Relaxed structures from a DFT study of Ru(CH2CHCHCH2) adsorbed on Ru(0001) precovered with 11.8 O per nm²

They can include metastable forms and reference structures, such as a clean host or a free molecule. Learned potentials proposed many of the starting structures, and made any amorphous part.

A slab (C4H6O12Ru65), relaxed in rev-vdW-DF2 with the first 32 atoms held:
87
Lattice="10.8425 0 0 -5.4212 9.3898 0 0 0 25" pbc="T T F"
Ru 0 1.565 6
Ru 2.711 1.565 6
Ru 5.421 1.565 6
Ru 8.132 1.565 6
Ru -1.355 3.912 6
Ru 1.355 3.912 6
Ru 4.066 3.912 6
Ru 6.777 3.912 6
Ru -2.711 6.26 6
Ru 0 6.26 6
Ru 2.711 6.26 6
Ru 5.421 6.26 6
Ru -4.066 8.607 6
Ru -1.355 8.607 6
Ru 1.355 8.607 6
Ru 4.066 8.607 6
Ru 1.355 0.783 8.138
Ru 4.066 0.783 8.138
Ru 6.777 0.783 8.138
Ru 9.487 0.783 8.138
Ru 0 3.13 8.138
Ru 2.711 3.13 8.138
Ru 5.421 3.13 8.138
Ru 8.132 3.13 8.138
Ru -1.355 5.477 8.138
Ru 1.355 5.477 8.138
Ru 4.066 5.477 8.138
Ru 6.777 5.477 8.138
Ru -2.711 7.825 8.138
Ru 0 7.825 8.138
Ru 2.711 7.825 8.138
Ru 5.421 7.825 8.138
Ru 4.051 3.916 10.236
Ru 1.346 8.601 10.235
Ru -0.002 1.559 10.261
Ru 2.695 1.577 10.252
Ru 5.414 1.569 10.325
Ru 8.141 1.568 10.263
Ru -1.365 3.912 10.26
Ru 1.358 3.9 10.271
Ru 6.782 3.923 10.265
Ru -2.72 6.272 10.261
Ru -0.015 6.275 10.274
Ru 2.731 6.278 10.256
Ru 5.422 6.26 10.265
Ru -4.069 8.613 10.287
Ru -1.356 8.594 10.254
Ru 4.064 8.616 10.267
Ru 1.374 5.491 12.303
Ru 4.097 0.8 12.416
Ru 6.757 0.794 12.427
Ru 5.417 3.109 12.43
Ru 0.029 3.16 12.437
Ru 2.7 3.158 12.414
Ru -1.319 5.489 12.437
Ru 4.017 5.486 12.413
Ru 0.015 7.805 12.415
Ru 2.695 7.782 12.414
Ru 1.359 0.81 12.483
Ru 9.486 0.79 12.511
Ru 8.098 3.109 12.477
Ru 6.783 5.474 12.508
Ru -2.688 7.819 12.481
Ru 5.388 7.809 12.482
O 0.03 1.635 13.702
O 2.767 1.619 13.669
O 8.067 1.556 13.704
O 4.021 3.922 13.656
O 6.738 3.862 13.701
O 5.339 6.241 13.687
O -2.639 6.253 13.7
O 4.009 8.546 13.692
O -4.067 8.608 13.673
O -1.283 8.63 13.673
O 1.342 8.567 13.652
O -1.181 4.014 13.783
Ru 0.534 5.016 14.503
H 3.159 5.117 15.645
H 1.947 7.229 15.649
H 1.997 2.94 15.768
H -0.519 7.325 15.778
C 1.434 3.839 16.027
C 2.111 5.095 15.958
C 1.4 6.335 15.962
C -0.026 6.384 16.03
H 0.592 3.671 16.711
H -0.596 5.733 16.704

A slab (C4H6O12Ru65), relaxed in rev-vdW-DF2 with the first 32 atoms held:
87
Lattice="10.8425 0 0 -5.4212 9.3898 0 0 0 25" pbc="T T F"
Ru 0 1.565 6
Ru 2.711 1.565 6
Ru 5.421 1.565 6
Ru 8.132 1.565 6
Ru -1.355 3.912 6
Ru 1.355 3.912 6
Ru 4.066 3.912 6
Ru 6.777 3.912 6
Ru -2.711 6.26 6
Ru 0 6.26 6
Ru 2.711 6.26 6
Ru 5.421 6.26 6
Ru -4.066 8.607 6
Ru -1.355 8.607 6
Ru 1.355 8.607 6
Ru 4.066 8.607 6
Ru 1.355 0.783 8.138
Ru 4.066 0.783 8.138
Ru 6.777 0.783 8.138
Ru 9.487 0.783 8.138
Ru 0 3.13 8.138
Ru 2.711 3.13 8.138
Ru 5.421 3.13 8.138
Ru 8.132 3.13 8.138
Ru -1.355 5.477 8.138
Ru 1.355 5.477 8.138
Ru 4.066 5.477 8.138
Ru 6.777 5.477 8.138
Ru -2.711 7.825 8.138
Ru 0 7.825 8.138
Ru 2.711 7.825 8.138
Ru 5.421 7.825 8.138
Ru -2.715 6.248 10.245
Ru 4.058 8.623 10.242
Ru -0.016 1.571 10.27
Ru 2.726 1.554 10.261
Ru 5.397 1.568 10.262
Ru 8.138 1.57 10.263
Ru -1.357 3.914 10.262
Ru 1.346 3.913 10.27
Ru 4.062 3.911 10.29
Ru 6.777 3.918 10.283
Ru -0.002 6.247 10.271
Ru 2.707 6.267 10.251
Ru 5.422 6.259 10.26
Ru -4.087 8.63 10.284
Ru -1.355 8.628 10.254
Ru 1.371 8.623 10.251
Ru 0.024 7.822 12.307
Ru -2.719 7.855 12.322
Ru 1.369 0.742 12.418
Ru 6.765 0.744 12.394
Ru -1.319 5.534 12.438
Ru 1.327 5.525 12.414
Ru 2.645 7.83 12.412
Ru 5.442 7.837 12.417
Ru 4.049 0.676 12.482
Ru 9.475 0.763 12.461
Ru 2.718 3.119 12.513
Ru 5.412 3.137 12.503
Ru 8.13 3.15 12.491
Ru -0.009 3.165 12.479
Ru 4.058 5.485 12.532
Ru 6.772 5.526 12.457
O 4.039 8.575 13.644
O 0.027 1.52 13.655
O 2.695 1.453 13.707
O 5.423 1.474 13.658
O 8.089 1.505 13.671
O 4.058 3.9 13.741
O -1.343 3.998 13.691
O 1.326 3.987 13.678
O 6.785 3.956 13.685
O 2.601 6.326 13.693
O 5.47 6.345 13.705
O -2.552 6.513 13.8
Ru -1.158 7.789 14.506
H 6.468 0.053 15.471
H 1.442 7.013 15.524
H 4.161 0.954 15.749
H -0.46 5.441 15.89
C 0.48 7.392 15.878
C 0.253 8.795 15.851
C -1.07 9.302 16.007
C -0.608 6.5 16.114
H -1.75 8.886 16.761
H -1.36 6.706 16.885

A slab (C4H6O12Ru65), relaxed in rev-vdW-DF2 with the first 32 atoms held:
87
Lattice="10.8425 0 0 -5.4212 9.3898 0 0 0 25" pbc="T T F"
Ru 0 1.565 6
Ru 2.711 1.565 6
Ru 5.421 1.565 6
Ru 8.132 1.565 6
Ru -1.355 3.912 6
Ru 1.355 3.912 6
Ru 4.066 3.912 6
Ru 6.777 3.912 6
Ru -2.711 6.26 6
Ru 0 6.26 6
Ru 2.711 6.26 6
Ru 5.421 6.26 6
Ru -4.066 8.607 6
Ru -1.355 8.607 6
Ru 1.355 8.607 6
Ru 4.066 8.607 6
Ru 1.355 0.783 8.138
Ru 4.066 0.783 8.138
Ru 6.777 0.783 8.138
Ru 9.487 0.783 8.138
Ru 0 3.13 8.138
Ru 2.711 3.13 8.138
Ru 5.421 3.13 8.138
Ru 8.132 3.13 8.138
Ru -1.355 5.477 8.138
Ru 1.355 5.477 8.138
Ru 4.066 5.477 8.138
Ru 6.777 5.477 8.138
Ru -2.711 7.825 8.138
Ru 0 7.825 8.138
Ru 2.711 7.825 8.138
Ru 5.421 7.825 8.138
Ru -0.005 1.581 10.25
Ru 5.417 1.585 10.247
Ru -1.342 3.868 10.243
Ru 4.08 3.909 10.248
Ru -2.745 6.295 10.244
Ru -4.059 8.602 10.248
Ru 2.703 1.568 10.306
Ru 8.121 1.575 10.314
Ru 1.34 3.915 10.258
Ru 6.766 3.917 10.261
Ru 0.023 6.282 10.288
Ru 2.693 6.277 10.265
Ru 5.42 6.26 10.315
Ru -1.359 8.608 10.257
Ru 1.355 8.596 10.266
Ru 4.05 8.603 10.255
Ru -1.329 5.467 12.297
Ru 1.374 0.786 12.427
Ru 4.051 0.821 12.413
Ru 6.793 0.79 12.424
Ru 9.464 0.794 12.432
Ru 2.732 3.102 12.411
Ru 8.139 3.107 12.439
Ru 4.08 5.489 12.424
Ru 6.763 5.498 12.432
Ru 5.427 7.796 12.436
Ru -2.732 7.858 12.443
Ru 0 3.104 12.456
Ru 5.42 3.137 12.459
Ru 1.309 5.482 12.514
Ru 2.714 7.834 12.466
Ru -0.02 7.757 12.566
O 0.001 1.544 13.666
O 5.429 1.566 13.66
O 1.389 3.837 13.658
O 4.064 3.921 13.668
O 6.79 3.926 13.656
O -1.317 3.982 13.705
O -2.588 6.273 13.684
O 2.745 6.257 13.678
O -4.078 8.607 13.68
O 4.082 8.611 13.664
O -1.408 8.686 13.67
O 1.378 8.657 13.691
Ru -0.595 5.99 14.636
H 1.9 5.101 15.655
H 1.498 7.57 15.725
C 0.949 5.464 16.043
C 0.732 6.87 16.061
H -0.837 8.394 16.102
C -0.602 7.344 16.284
H -2.659 6.673 16.389
C -1.617 6.366 16.496
H 0.466 4.797 16.762
H -1.453 5.501 17.144

A slab (C4H6O12Ru65), relaxed in rev-vdW-DF2 with the first 32 atoms held:
87
Lattice="10.8425 0 0 -5.4212 9.3898 0 0 0 25" pbc="T T F"
Ru 0 1.565 6
Ru 2.711 1.565 6
Ru 5.421 1.565 6
Ru 8.132 1.565 6
Ru -1.355 3.912 6
Ru 1.355 3.912 6
Ru 4.066 3.912 6
Ru 6.777 3.912 6
Ru -2.711 6.26 6
Ru 0 6.26 6
Ru 2.711 6.26 6
Ru 5.421 6.26 6
Ru -4.066 8.607 6
Ru -1.355 8.607 6
Ru 1.355 8.607 6
Ru 4.066 8.607 6
Ru 1.355 0.783 8.138
Ru 4.066 0.783 8.138
Ru 6.777 0.783 8.138
Ru 9.487 0.783 8.138
Ru 0 3.13 8.138
Ru 2.711 3.13 8.138
Ru 5.421 3.13 8.138
Ru 8.132 3.13 8.138
Ru -1.355 5.477 8.138
Ru 1.355 5.477 8.138
Ru 4.066 5.477 8.138
Ru 6.777 5.477 8.138
Ru -2.711 7.825 8.138
Ru 0 7.825 8.138
Ru 2.711 7.825 8.138
Ru 5.421 7.825 8.138
Ru -2.711 6.253 10.234
Ru 2.703 6.281 10.245
Ru 1.376 8.611 10.233
Ru 4.051 8.599 10.241
Ru 0.002 1.577 10.266
Ru 2.707 1.563 10.267
Ru 5.41 1.577 10.259
Ru 8.126 1.573 10.306
Ru -1.346 3.912 10.252
Ru 1.342 3.909 10.268
Ru 4.071 3.901 10.274
Ru 6.763 3.913 10.251
Ru -0.005 6.267 10.301
Ru 5.416 6.262 10.306
Ru -4.078 8.625 10.254
Ru -1.357 8.611 10.298
Ru 6.776 0.802 12.39
Ru 9.457 0.791 12.417
Ru 8.128 3.116 12.424
Ru -1.327 5.524 12.437
Ru 1.339 5.482 12.415
Ru 4.082 5.496 12.418
Ru 6.74 5.485 12.421
Ru -2.712 7.819 12.384
Ru -0.05 7.798 12.424
Ru 2.721 7.823 12.431
Ru 5.403 7.79 12.411
Ru 4.041 0.735 12.489
Ru 1.362 0.789 12.491
Ru 2.708 3.12 12.515
Ru 5.442 3.14 12.47
Ru -0.029 3.152 12.47
O -4.073 8.533 13.646
O 1.338 8.618 13.598
O 2.727 1.524 13.745
O 5.454 1.533 13.672
O -0.074 1.571 13.672
O -1.387 3.945 13.662
O 6.799 3.933 13.67
O 1.309 3.97 13.693
O 4.106 3.972 13.68
O 2.701 6.262 13.653
O 4.061 8.614 13.661
O -2.67 6.335 13.753
Ru -1.336 7.601 14.641
H 6.078 0.016 15.735
H 1.268 7.031 15.709
H 3.698 0.712 15.917
H -0.488 5.272 15.934
C 0.263 7.302 16.045
C -0.089 8.683 16.069
C -0.748 6.301 16.195
C -1.455 9.072 16.162
H -2.147 8.571 16.851
H -1.537 6.395 16.951

A slab (C4H6O12Ru65), relaxed in rev-vdW-DF2 with the first 32 atoms held:
87
Lattice="10.8425 0 0 -5.4212 9.3898 0 0 0 25" pbc="T T F"
Ru 0 1.565 6
Ru 2.711 1.565 6
Ru 5.421 1.565 6
Ru 8.132 1.565 6
Ru -1.355 3.912 6
Ru 1.355 3.912 6
Ru 4.066 3.912 6
Ru 6.777 3.912 6
Ru -2.711 6.26 6
Ru 0 6.26 6
Ru 2.711 6.26 6
Ru 5.421 6.26 6
Ru -4.066 8.607 6
Ru -1.355 8.607 6
Ru 1.355 8.607 6
Ru 4.066 8.607 6
Ru 1.355 0.783 8.138
Ru 4.066 0.783 8.138
Ru 6.777 0.783 8.138
Ru 9.487 0.783 8.138
Ru 0 3.13 8.138
Ru 2.711 3.13 8.138
Ru 5.421 3.13 8.138
Ru 8.132 3.13 8.138
Ru -1.355 5.477 8.138
Ru 1.355 5.477 8.138
Ru 4.066 5.477 8.138
Ru 6.777 5.477 8.138
Ru -2.711 7.825 8.138
Ru 0 7.825 8.138
Ru 2.711 7.825 8.138
Ru 5.421 7.825 8.138
Ru 5.423 1.57 10.249
Ru 1.33 3.912 10.245
Ru -1.403 8.612 10.25
Ru 1.414 8.639 10.222
Ru -0.003 1.581 10.254
Ru 2.693 1.564 10.284
Ru 8.112 1.575 10.321
Ru -1.346 3.906 10.255
Ru 4.072 3.914 10.277
Ru 6.771 3.897 10.251
Ru -0.014 6.218 10.253
Ru -2.708 6.268 10.294
Ru 2.715 6.271 10.267
Ru 5.409 6.285 10.265
Ru -4.066 8.611 10.267
Ru 4.06 8.596 10.274
Ru 0.006 7.821 12.204
Ru 1.417 0.781 12.425
Ru 4.029 0.781 12.357
Ru 9.451 0.789 12.429
Ru 2.693 3.1 12.409
Ru 8.133 3.128 12.419
Ru 1.342 5.485 12.421
Ru 6.743 5.47 12.401
Ru 6.772 0.779 12.451
Ru -0.005 3.136 12.458
Ru 5.43 3.094 12.468
Ru 4.069 5.492 12.512
Ru -1.343 5.557 12.523
Ru -2.618 7.839 12.536
Ru 2.677 7.842 12.491
Ru 5.446 7.819 12.524
O 0.011 1.548 13.639
O 5.349 1.48 13.66
O 4.034 3.838 13.659
O -1.374 3.914 13.668
O 1.363 3.908 13.665
O 6.818 3.893 13.669
O 5.479 6.243 13.727
O 2.642 6.268 13.692
O 1.176 8.546 13.707
O -3.973 8.665 13.708
O 4.024 8.667 13.7
O -2.313 6.498 14.018
Ru -0.646 7.443 14.536
H 0.266 5.084 15.789
H 3.219 0 15.877
C -0.333 5.954 16.069
C -1.75 8.424 16.114
H -1.336 5.728 16.44
C 0.35 7.154 16.413
H 1.443 7.183 16.418
C -0.364 8.398 16.436
H -2.449 7.663 16.471
H 0.212 9.326 16.459
